Relaxed structures: P-3m1 CaMg2Sb2(0001) on F-43m InP(111)B

3 cells of CaMg2Sb2(0001) on 4 of InP(111)B, with [01-10] along [10-1]; the film is strained by +3.3% and +3.3% in the plane and −2.0% along its normal. The learned potential PET-MAD placed the film on the substrate, for up to three pairs of terminations. DFT then relaxed up to 6 Å on each side of the interface, with the rest of the substrate held and the rest of the film rigid, and the same atoms of each slab alone.

The interface (9 Ca, 28 In, 18 Mg, 28 P and 18 Sb atoms), relaxed in r2SCAN+rVV10:
101
Lattice="8.3241 0 0 -4.162 7.2089 0 0 0 57.6" pbc="T T F"
In 4.173 2.575 7.193
In -2.222 5.916 7.192
In 2.248 5.921 7.191
P 0.015 0.289 7.308
P -1.818 3.456 7.308
P 1.844 3.461 7.304
P 0.013 7.205 7.376
In 0.009 0.018 9.896
In -2.058 3.595 9.896
In 2.071 3.595 9.894
In 0.01 7.208 9.986
P 2.083 1.206 10.784
P 6.259 1.204 10.785
P 0.007 4.796 10.784
P 4.169 4.805 10.765
In 2.081 1.202 13.325
In 6.243 1.202 13.325
In 0 4.806 13.325
In 4.162 4.806 13.325
P 0 2.403 14.174
P 4.162 2.403 14.174
P -2.081 6.007 14.174
P 2.081 6.007 14.174
In 0 2.403 16.723
In 4.162 2.403 16.723
In -2.081 6.007 16.723
In 2.081 6.007 16.723
P 0 0 17.572
P 4.162 0 17.572
P -2.081 3.604 17.572
P 2.081 3.604 17.572
In 0 0 20.121
In 4.162 0 20.121
In -2.081 3.604 20.121
In 2.081 3.604 20.121
P 2.081 1.202 20.971
P 6.243 1.202 20.971
P 0 4.806 20.971
P 4.162 4.806 20.971
In 2.081 1.202 23.52
In 6.243 1.202 23.52
In 0 4.806 23.52
In 4.162 4.806 23.52
P -0.012 2.416 24.366
P 4.157 2.385 24.364
P -2.081 6.006 24.376
P 2.1 6.011 24.362
In 4.176 2.269 26.907
In -0.131 2.451 26.908
In -2.092 6.005 26.928
In 2.174 6.095 26.904
P 2.077 3.607 27.59
P 0.07 0.108 27.852
P 6.1 3.616 27.854
P 0.047 7.082 27.85
In 2.072 3.612 30.081
Mg 0.448 0.774 30.251
Mg 5.332 3.609 30.253
Mg 0.437 6.431 30.252
Sb 3.345 1.409 31.544
Sb -0.47 3.617 31.545
Sb 3.34 5.805 31.545
Ca 6.234 1.206 33.269
Ca -2.089 6.011 33.269
Ca 2.071 3.606 33.546
Sb 0.667 1.174 35.148
Sb 4.881 3.608 35.146
Sb 0.667 6.041 35.147
Mg 3.46 1.207 36.027
Mg -0.702 3.61 36.027
Mg 3.46 6.013 36.027
Mg 0.684 1.205 38.039
Mg 4.846 3.608 38.039
Mg 0.684 6.011 38.039
Sb 3.459 1.207 38.915
Sb -0.703 3.61 38.915
Sb 3.459 6.013 38.915
Ca 6.234 1.206 40.729
Ca 2.071 3.609 40.729
Ca -2.091 6.012 40.729
Sb 0.685 1.207 42.54
Sb 4.848 3.61 42.54
Sb 0.685 6.013 42.54
Mg 3.46 1.207 43.416
Mg -0.702 3.61 43.416
Mg 3.46 6.013 43.416
Mg 0.684 1.205 45.428
Mg 4.846 3.608 45.428
Mg 0.684 6.011 45.428
Sb 3.459 1.207 46.304
Sb -0.703 3.61 46.304
Sb 3.459 6.013 46.304
Ca 6.235 1.208 48.058
Ca 2.073 3.611 48.058
Ca -2.089 6.014 48.058
Sb 0.68 1.208 49.959
Sb 4.842 3.611 49.959
Sb 0.68 6.013 49.959
Mg 3.454 1.209 50.462
Mg -0.708 3.612 50.462
Mg 3.454 6.015 50.462

The strained slab of P-3m1 CaMg2Sb2(0001) alone (9 Ca, 18 Mg and 18 Sb atoms), relaxed in r2SCAN+rVV10:
45
Lattice="8.3241 0 0 -4.162 7.2089 0 0 0 33.6" pbc="T T F"
Mg 0.68 1.205 7.073
Mg 4.843 3.61 7.072
Mg 0.681 6.014 7.073
Sb 3.457 1.205 7.559
Sb -0.704 3.608 7.558
Sb 3.457 6.01 7.561
Ca 6.232 1.2 9.461
Ca 2.071 3.603 9.461
Ca -2.092 6.006 9.46
Sb 0.682 1.203 11.218
Sb 4.844 3.607 11.218
Sb 0.682 6.01 11.218
Mg 3.458 1.205 12.093
Mg -0.703 3.608 12.093
Mg 3.458 6.011 12.093
Mg 0.683 1.203 14.105
Mg 4.845 3.606 14.105
Mg 0.683 6.009 14.105
Sb 3.457 1.205 14.981
Sb -0.705 3.608 14.981
Sb 3.457 6.011 14.981
Ca 6.232 1.205 16.795
Ca 2.07 3.607 16.795
Ca -2.092 6.011 16.795
Sb 0.684 1.206 18.607
Sb 4.846 3.608 18.607
Sb 0.684 6.011 18.607
Mg 3.458 1.205 19.482
Mg -0.703 3.608 19.482
Mg 3.458 6.011 19.482
Mg 0.683 1.203 21.495
Mg 4.845 3.606 21.495
Mg 0.683 6.009 21.495
Sb 3.457 1.205 22.37
Sb -0.705 3.608 22.37
Sb 3.457 6.011 22.37
Ca 6.234 1.206 24.124
Ca 2.072 3.609 24.124
Ca -2.09 6.012 24.124
Sb 0.678 1.206 26.026
Sb 4.84 3.609 26.026
Sb 0.678 6.012 26.026
Mg 3.452 1.207 26.528
Mg -0.71 3.61 26.528
Mg 3.452 6.013 26.528

The interface (9 Ca, 28 In, 18 Mg, 28 P and 18 Sb atoms), relaxed in r2SCAN+rVV10:
101
Lattice="8.3241 0 0 -4.162 7.2089 0 0 0 60.48" pbc="T T F"
P -2.079 6.01 7.743
In -2.077 3.839 9.312
In -3.952 7.098 9.318
In -0.203 7.091 9.319
P 6.247 1.202 9.901
In 2.088 3.614 10.203
P 2.087 1.191 10.492
P -0.014 4.817 10.492
P 4.189 4.822 10.493
In 6.242 1.203 12.681
In 2.081 1.203 13.018
In 0.002 4.806 13.017
In 4.161 4.806 13.018
P 0 2.403 13.778
P 4.162 2.403 13.778
P -2.081 6.007 13.778
P 2.081 6.007 13.778
In 0 2.403 16.326
In 4.162 2.403 16.326
In -2.081 6.007 16.326
In 2.081 6.007 16.326
P 0 0 17.176
P 4.162 0 17.176
P -2.081 3.604 17.176
P 2.081 3.604 17.176
In 0 0 19.725
In 4.162 0 19.725
In -2.081 3.604 19.725
In 2.081 3.604 19.725
P 2.081 1.202 20.574
P 6.243 1.202 20.574
P 0 4.806 20.574
P 4.162 4.806 20.574
In 2.081 1.202 23.123
In 6.243 1.202 23.123
In 0 4.806 23.123
In 4.162 4.806 23.123
P 0 2.403 23.973
P 4.162 2.403 23.973
P -2.081 6.007 23.973
P 2.081 6.007 23.973
In 0.048 2.416 26.523
In 4.128 2.42 26.522
In 2.098 5.939 26.514
In -2.102 6.06 26.506
P -2.065 3.642 27.285
P 0.029 7.191 27.317
P 8.294 0.001 27.352
P 2.088 3.594 27.516
In 4.174 0.4 29.794
In 6.167 3.548 29.79
In 0.037 0.011 29.892
In 1.719 3.698 30.145
P 2.07 1.168 30.828
P 6.308 1.257 30.817
P 4.169 4.792 30.825
Mg 1.795 0.208 33.149
Mg 1.431 4.775 33.099
Mg 5.925 2.139 33.176
Sb 4.428 4.79 33.399
Sb 0.276 7.119 34.147
Sb 0.274 2.416 34.155
Ca 7.183 0.028 35.772
Ca 3.01 2.294 35.782
Ca -1.002 4.767 35.821
Sb 5.812 2.389 37.557
Sb 1.718 4.766 37.576
Sb -2.509 7.139 37.56
Mg 0.288 2.364 38.442
Mg 4.45 4.767 38.442
Mg 0.288 7.17 38.442
Mg 5.836 2.361 40.454
Mg 1.674 4.764 40.454
Mg -2.488 7.167 40.454
Sb 0.287 2.363 41.33
Sb 4.449 4.766 41.33
Sb 0.287 7.169 41.33
Ca 3.061 2.363 43.144
Ca -1.101 4.766 43.144
Ca 3.061 7.169 43.144
Sb 5.837 2.364 44.956
Sb 1.675 4.767 44.956
Sb -2.487 7.17 44.956
Mg 0.288 2.364 45.831
Mg 4.45 4.767 45.831
Mg 0.288 7.17 45.831
Mg 5.836 2.361 47.844
Mg 1.674 4.764 47.844
Mg -2.488 7.167 47.844
Sb 0.287 2.363 48.719
Sb 4.449 4.766 48.719
Sb 0.287 7.169 48.719
Ca 3.063 2.365 50.473
Ca -1.099 4.768 50.473
Ca 3.063 7.171 50.473
Sb 5.832 2.364 52.375
Sb 1.67 4.767 52.375
Sb -2.492 7.17 52.375
Mg 0.281 2.365 52.877
Mg 4.443 4.769 52.877
Mg 0.281 7.171 52.877
